Relaxed structures: amorphous Zr65Hf27Ba8 oxide

A learned potential made each cell by melting and quenching, and DFT then relaxed it at 0 K.

A cell of the glass, with its volume free (Ba3Hf9O65Zr22), relaxed in r2SCAN+rVV10:
99
Lattice="11.1739 0 0 0 11.1739 0 0 0 11.1739" pbc="T T T"
O 5.014 5.292 0.009
O 8.991 10.531 0.051
Zr 7.39 1.218 0.222
O 2.44 3.805 0.229
O 1.19 7.081 0.215
Ba 9.193 7.72 0.193
O 6.378 8.007 0.171
Zr 1.534 1.875 0.493
Zr 5.35 9.67 0.466
O 0.028 3.302 0.733
O 8.335 5.263 0.69
O 3.696 8.42 0.812
O 1.968 10.864 0.929
Hf 1.612 8.887 1.019
Zr 5.068 6.769 1.243
O 5.696 0.362 1.339
O 10.863 9.055 1.812
O 8.372 1.328 1.907
Zr 9.653 10.994 1.917
O 0.091 1.178 1.966
O 4.829 3.159 2.027
O 0.542 5.376 2.023
O 2.447 1.919 2.364
O 5.49 8.855 2.508
Zr 8.236 5.247 2.596
O 6.434 6.281 2.723
Zr 4.592 1.361 2.754
Zr 0.23 3.383 2.769
O 3.627 6.554 2.761
O 8.981 7.052 2.938
O 8.44 9.582 2.883
O 1.978 8.617 3.048
O 9.561 3.758 3.269
Zr 1.503 0.404 3.401
Zr 1.716 6.272 3.444
O 3.538 10.779 3.546
Hf 3.885 8.63 3.723
Zr 7.063 8.213 3.762
O 10.69 10.677 3.829
Hf 10.077 8.643 3.861
O 1.789 4.322 4.028
O 5.75 1.599 4.327
O 0.247 1.982 4.44
Ba 4.972 4.581 4.526
O 0.293 7.316 4.529
O 7.568 4.425 4.711
O 2.674 1.658 4.8
O 6.518 9.964 4.768
O 5.375 7.538 4.873
O 2.774 7.071 5.179
O 8.49 8.068 5.239
O 8.81 1.291 5.443
Zr 9.087 3.402 5.356
O 1.455 10.648 5.533
Hf 6.905 0.447 5.566
O 10.761 4.419 5.673
O 3.582 9.345 5.656
Hf 1.517 3.256 5.781
Zr 3.463 0.228 5.873
Zr 10.703 0.33 5.891
O 10.548 9.33 5.935
Zr 1.414 8.442 5.994
O 3.435 3.422 6.429
O 5.251 0.701 6.73
Hf 4.435 7.664 6.674
O 0.511 1.865 6.989
Zr 9.33 7.94 7.093
O 1.465 4.741 7.237
O 4.822 5.826 7.285
O 0.159 7.354 7.373
O 8.891 6.083 7.493
O 7.38 10.91 7.527
O 9.316 3.376 7.553
O 2.61 7.997 7.671
Zr 10.667 5.037 7.768
O 5.586 8.784 7.785
O 10.089 0.089 7.868
O 3.178 11.118 7.9
Zr 3.418 4.631 8.04
Zr 5.419 10.612 8.37
Zr 10.494 2.034 8.751
O 8.925 8.734 8.864
O 4.586 3.539 9.139
Hf 8.607 10.68 9.127
Zr 1.327 7.402 9.223
O 0.094 3.789 9.37
Ba 7.121 4.789 9.418
O 2.355 5.715 9.547
O 10.832 6.211 9.619
O 8.784 1.53 9.778
Zr 2.456 11.002 9.753
O 0.778 1.063 9.907
O 1.366 9.286 10.042
O 4.235 10.053 10.004
O 6.659 10.821 10.071
O 3.391 1.473 10.733
O 6.436 2.813 10.928
Hf 0.849 5.02 11.028
Hf 4.436 3.326 11.147

A cell of the glass, with its volume free (Ba3Hf9O65Zr22), relaxed in r2SCAN+rVV10:
99
Lattice="10.9549 0 0 0 10.9549 0 0 0 10.9549" pbc="T T T"
O 6.003 8.65 0.016
O 2.05 7.634 0.118
O 6.603 0.2 0.314
O 1.97 2.591 0.422
O 4.401 1.326 0.55
O 8.248 5.704 0.472
Zr 1.73 9.682 0.512
Hf 0.006 2.067 0.551
O 10.628 9.211 0.59
O 10.782 6.405 0.676
O 9.432 0.777 0.789
O 7.349 2.941 1.208
O 5.831 6.105 1.312
O 3.701 9.722 1.334
O 2.131 4.983 1.356
O 0.889 0.374 1.452
Zr 4.197 5.021 1.458
Zr 7.086 7.597 1.484
O 8.305 9.582 1.715
O 10.175 3.309 1.956
Zr 9.483 5.282 2.046
Zr 1.414 6.694 2.02
Zr 10.188 10.29 2.392
O 3.483 6.701 2.52
O 1.691 8.749 2.63
Ba 2.827 1.534 2.861
O 8.442 7 2.859
O 5.83 8.463 2.889
Zr 8.267 2.554 2.978
O 4.392 3.756 2.983
Zr 3.855 8.549 3.117
O 10.88 6.123 3.324
O 8.308 4.481 3.529
O 9.193 0.702 3.558
O 10.345 8.912 3.874
O 6.547 2.205 3.971
O 0.809 0 4.054
Ba 6.896 10.419 4.123
O 3.616 10.211 4.421
Zr 9.407 7.305 4.557
O 1.184 2.479 4.831
Hf 5.109 3.454 4.832
O 2.835 7.692 4.907
O 9.224 2.752 5.012
Zr 1.229 9.162 4.956
Zr 10.575 1.268 5.209
O 6.254 4.956 5.298
O 3.782 1.925 5.506
O 8.313 8.724 5.636
O 3.368 4.473 5.679
Zr 7.973 4.076 5.828
O 0.357 7.33 5.76
O 8.98 5.889 6.009
Zr 3.791 0.034 6.283
Zr 2.558 6.214 6.27
O 10.833 10.289 6.402
Hf 2.13 2.946 6.506
O 5.721 10.773 6.505
O 6.398 2.764 6.639
O 1.02 4.698 6.812
O 2.29 9.674 6.83
O 8.571 0.786 6.884
O 0.223 1.864 7.12
Hf 9.028 9.692 7.227
Zr 10.531 6.099 7.264
Hf 6.674 1.126 7.702
O 2.617 1.176 7.697
O 4.017 6.484 7.654
O 8.924 3.806 7.751
O 9.876 8.04 8.01
O 1.505 6.777 8.142
Zr 1.051 10.783 8.22
O 3.243 3.61 8.427
Zr 9.694 1.982 8.547
O 7.345 9.825 8.498
Zr 4.865 4.861 8.939
O 6.728 6.168 8.868
O 4.562 8.937 8.983
O 9.907 10.665 8.981
O 5.121 1.107 9.098
Hf 6.487 8.129 9.142
O 9.961 5.884 9.204
Hf 2.975 7.644 9.181
O 6.566 3.671 9.343
O 7.841 1.389 9.445
O 1.168 9.082 9.384
O 0.61 1.532 9.543
Zr 8.27 4.761 9.682
Zr 3.154 1.974 9.876
Ba 1.271 4.776 10
O 2.754 10.852 10.048
Zr 10.386 7.82 10.059
O 9.785 3.29 10.191
O 3.882 6.1 10.17
O 8.387 8.27 10.315
O 4.519 3.661 10.702
Zr 4.801 10.379 10.701
Hf 8.383 10.425 10.682
Hf 6.194 2.217 10.801

A cell of the glass, with its volume free (Ba3Hf9O65Zr22), relaxed in r2SCAN+rVV10:
99
Lattice="11.0625 0 0 0 11.0625 0 0 0 11.0625" pbc="T T T"
Zr 4.121 4.731 0.237
O 1.341 9.391 0.313
O 2.096 3.554 0.356
Ba 4.728 8.708 0.46
O 6.88 10.479 0.458
O 4.873 1.451 0.708
O 7.853 6.251 0.688
Hf 1.493 7.437 0.812
O 7.557 2.186 0.927
O 9.563 4.326 1.039
O 5.195 6.149 1.093
O 8.91 8.827 1.194
Zr 10.746 9.862 1.42
O 0.838 5.452 1.461
Zr 9.704 6.467 1.556
Zr 9.489 2.188 1.711
O 3.993 3.766 2.107
O 2.863 7.918 2.21
O 11.05 7.955 2.201
O 9.369 0.21 2.266
Zr 5.733 2.411 2.251
Hf 1.892 3.855 2.382
Hf 6.677 6.349 2.42
O 6.396 8.362 2.401
Zr 7.533 10.106 2.435
O 6.812 4.206 2.478
O 0.282 2.547 2.561
O 1.068 10.393 2.921
O 6.093 0.423 3.074
O 8.656 6.282 3.231
O 8.847 2.826 3.554
O 2.539 2.347 3.683
O 0.777 4.754 3.897
Zr 2.365 8.777 3.894
O 3.533 10.65 3.974
Zr 1.746 0.565 4.401
O 5.638 2.845 4.385
O 7.422 9.684 4.426
O 6.311 5.866 4.49
Zr 10.681 3.236 4.551
Zr 7.396 4.071 4.608
O 1.146 7.441 4.679
O 4.255 8.356 4.73
Zr 5.449 10.116 4.738
O 3.505 5.14 4.776
Zr 3.761 3.192 5.115
Ba 9.51 7.915 5.192
O 0.143 1.476 5.392
O 9.292 4.285 5.553
O 1.389 9.948 5.625
Zr 1.48 5.746 5.66
Zr 4.809 6.629 5.695
O 2.756 1.387 6.102
O 1.382 3.696 6.104
O 5.216 10.915 6.539
O 7.115 3.774 6.712
O 5.982 8.252 6.731
O 2.978 6.622 6.781
O 11.017 5.969 6.887
O 4.303 3.197 6.988
O 8.554 6.406 7.173
Hf 1.059 2.1 7.257
O 5.566 5.866 7.337
O 10.383 8.7 7.45
Zr 8.869 4.339 7.631
Hf 1.061 9.666 7.583
Zr 4.045 1.173 7.778
O 10.293 2.759 7.871
O 3.015 10.239 7.947
Hf 4.936 9.429 8.125
O 0.213 0.357 8.196
Hf 7.047 7.129 8.226
Zr 5.647 4.027 8.358
O 5.716 2.02 8.605
Zr 10.531 6.972 8.623
O 2.428 1.958 8.72
Hf 2.812 6.45 8.798
O 1.362 7.949 8.763
O 4.21 7.856 9.041
O 1.16 5.24 9.102
O 7.159 5.29 9.123
O 7.986 0.214 9.227
O 3.959 4.78 9.226
Hf 9.705 1.295 9.31
O 6.535 8.853 9.307
O 8.163 2.796 9.429
O 8.746 7.776 9.372
O 9.627 4.966 9.473
O 4.852 10.996 9.489
Zr 6.384 1.226 10.339
Zr 8.286 9.514 10.297
O 10.036 10.686 10.645
O 5.843 3.715 10.685
Zr 0.278 4.468 10.677
O 10.603 2.307 10.841
Zr 7.86 4.335 10.843
O 10.84 6.787 10.787
O 2.914 6.435 10.908
Ba 2.411 0.862 10.99

A cell of the glass, with its volume free (Ba3Hf9O65Zr22), relaxed in r2SCAN+rVV10:
99
Lattice="10.9952 0 0 0 10.9952 0 0 0 10.9952" pbc="T T T"
O 8.923 3.637 0.057
Hf 3.684 0.229 0.345
O 10.79 9.518 0.424
O 1.122 2.945 0.621
Zr 10.972 7.272 0.642
Zr 8.793 9.906 0.564
Hf 6.693 7.46 0.795
O 8.516 1.041 0.9
O 9.001 7.764 0.874
O 4.093 9.431 1.136
O 1.833 8.059 1.315
O 1.812 0.315 1.357
Zr 7.257 2.76 1.472
Zr 10.467 3.668 1.479
O 0.057 5.481 1.726
O 3.158 3.947 1.933
O 7.278 9.196 1.99
O 4.121 1.161 2.133
Zr 2.219 2.132 2.341
O 6.266 4.275 2.306
O 4.97 6.928 2.258
Hf 0.709 9.785 2.323
O 7.63 6.535 2.424
O 9.507 10.104 2.59
O 8.778 3.6 2.697
O 6.591 1.459 2.849
O 10.828 7.919 2.883
Zr 4.232 8.638 3.019
Zr 8.829 8.038 3.111
O 0.394 2.796 3.208
Zr 4.447 4.981 3.232
Zr 7.803 10.971 3.523
O 2.368 9.301 3.568
Hf 7.719 5.001 3.689
O 5.578 10.06 3.685
O 0.501 10.989 3.968
Zr 4.827 1.217 4.093
O 2.661 1.459 4.277
O 8.948 1.33 4.421
O 4.687 3.178 4.358
Ba 0.624 5.658 4.375
O 5.998 5.495 4.587
O 3.239 5.833 4.596
O 8.95 6.544 4.698
O 8.032 9.169 4.704
Hf 10.853 1.657 5.008
O 4.382 8.28 5.093
Zr 2.185 10.568 5.217
O 6.651 0.614 5.405
O 7.886 3.956 5.519
Zr 6.044 9.395 5.677
O 4.154 10.945 5.748
O 0.554 3.354 5.974
O 6.567 7.433 6.137
O 0.996 0.611 6.447
Zr 7.696 2.099 6.401
Ba 3.119 3.527 6.488
Hf 6.457 5.197 6.495
Hf 3.398 7.233 6.526
Zr 8.546 7.67 6.527
O 1.686 6.28 6.728
O 9.634 1.738 6.768
O 2.442 9.221 6.843
O 4.65 5.73 7.231
O 6.019 3.291 7.26
O 7.913 9.439 7.263
O 10.329 7.793 7.513
O 5.39 9.483 7.647
O 10.083 5.097 7.802
O 7.728 6.091 7.815
O 3.752 1.438 7.936
Zr 10.716 3.196 7.857
Zr 3.71 10.467 8.012
O 7.108 1.141 8.297
Zr 0.528 6.376 8.383
O 8.535 3.333 8.464
O 3.575 7.55 8.562
Ba 0.15 10.181 8.605
O 1.405 4.202 8.89
Hf 6.927 10.13 8.869
Zr 5.282 2.228 9.048
O 4.398 4.078 9.328
O 10.581 1.832 9.365
Zr 4.84 6.065 9.363
Hf 8.569 5.121 9.452
O 8.805 10.72 9.631
O 5.171 0.078 9.751
Zr 8.645 1.771 9.842
O 2.707 10.073 9.809
O 1.09 7.679 9.852
O 10.189 6.013 10.148
O 6.866 5.866 10.381
O 7.25 8.924 10.413
O 3.579 2.112 10.6
O 6.606 2.504 10.58
Zr 2.627 3.923 10.56
O 3.15 5.901 10.61
O 5.029 7.637 10.631
Zr 3.01 8.116 10.674

A cell of the glass, with its volume free (Ba2Hf10O66Zr22), relaxed in r2SCAN+rVV10:
100
Lattice="10.7811 0 0 0 10.7811 0 0 0 10.7811" pbc="T T T"
O 10.315 1.084 0.007
O 9.92 5.679 0.004
O 2.302 5.728 0.083
Zr 6.09 8.834 0.088
Zr 9.019 2.912 0.259
Hf 9.445 7.627 0.346
O 8.27 9.58 0.308
Hf 3.439 4.09 0.37
O 1.855 2.63 0.686
Zr 2.193 7.633 0.725
O 7.5 4.118 0.913
O 7.428 7.1 0.876
O 4.908 2.693 0.993
O 4.221 8.303 0.976
Zr 1.079 0.836 1.601
O 0.231 7.519 1.614
O 1.668 9.531 1.789
O 3.528 0.452 1.861
O 7.877 1.668 1.862
O 10.206 2.84 1.867
O 6.15 9.809 2.005
Hf 8.071 10.36 2.219
O 5.88 5.428 2.287
Hf 6.33 3.354 2.443
O 3.242 4.318 2.39
Ba 0.594 5.06 2.467
O 10.166 0.072 2.666
O 2.753 7.172 2.693
O 8.81 8.473 2.705
Zr 3.772 9.358 2.691
Zr 7.396 6.871 2.97
O 1.558 1.745 3.345
Hf 0.27 8.766 3.346
O 5.338 1.787 3.443
O 8.928 5.794 3.354
Zr 4.188 5.918 3.384
Hf 9.259 2.089 3.483
O 5.305 7.758 3.507
Zr 3.304 2.622 3.778
O 7.745 3.375 3.896
O 7.822 0.328 4.133
O 2.124 9.379 4.209
O 10.273 3.783 4.314
O 4.995 4.08 4.284
O 0.378 7.112 4.583
O 4.585 9.955 4.595
Zr 6.002 0.602 4.823
O 6.911 6.143 4.833
O 2.242 3.832 4.957
O 10.113 9.366 5.083
Zr 8.766 4.832 5.235
O 9.685 1.718 5.414
O 4.081 6.314 5.407
O 3.601 1.493 5.538
Zr 5.254 8.035 5.562
Zr 0.663 2.932 5.82
Zr 2.674 10.357 5.875
O 1.103 0.835 5.988
Hf 5.69 4.919 5.989
Zr 10.018 0.052 6.442
Zr 10.621 7.699 6.401
O 6.586 9.344 6.425
O 7.316 3.817 6.457
O 5.827 1.261 6.726
O 8.89 6.56 6.675
O 10.096 4.193 6.827
O 4.054 8.962 6.947
O 1.265 9.171 7.03
O 5.992 6.734 7.062
O 4.671 4.034 7.427
Hf 3.772 2.289 7.53
O 8.409 0.914 7.584
O 1.773 2.868 7.611
O 9.281 9.13 7.607
Zr 7.525 7.904 7.831
O 3.211 0.298 7.952
O 0.546 6.508 7.957
Zr 5.325 10.366 8.007
Zr 7.17 2.422 8.109
Ba 3.363 6.339 8.242
O 0.096 0.508 8.403
Zr 9.851 5.332 8.64
O 5.373 1.625 8.956
Hf 1.431 9.711 8.99
O 7.026 9.654 8.98
O 7.821 4.264 9.066
O 8.537 6.93 9.287
Zr 9.045 10.688 9.422
Zr 1.114 2.144 9.474
O 3.226 2.731 9.542
O 10.418 3.476 9.527
O 6.016 7.351 9.501
O 2.565 8.284 9.649
O 7.928 1.618 9.89
O 10.592 9.009 10.009
O 4.809 10.181 10.026
O 4.967 4.983 10.204
O 2.052 0.369 10.341
Hf 6.828 5.55 10.331
Zr 4.04 1.118 10.764
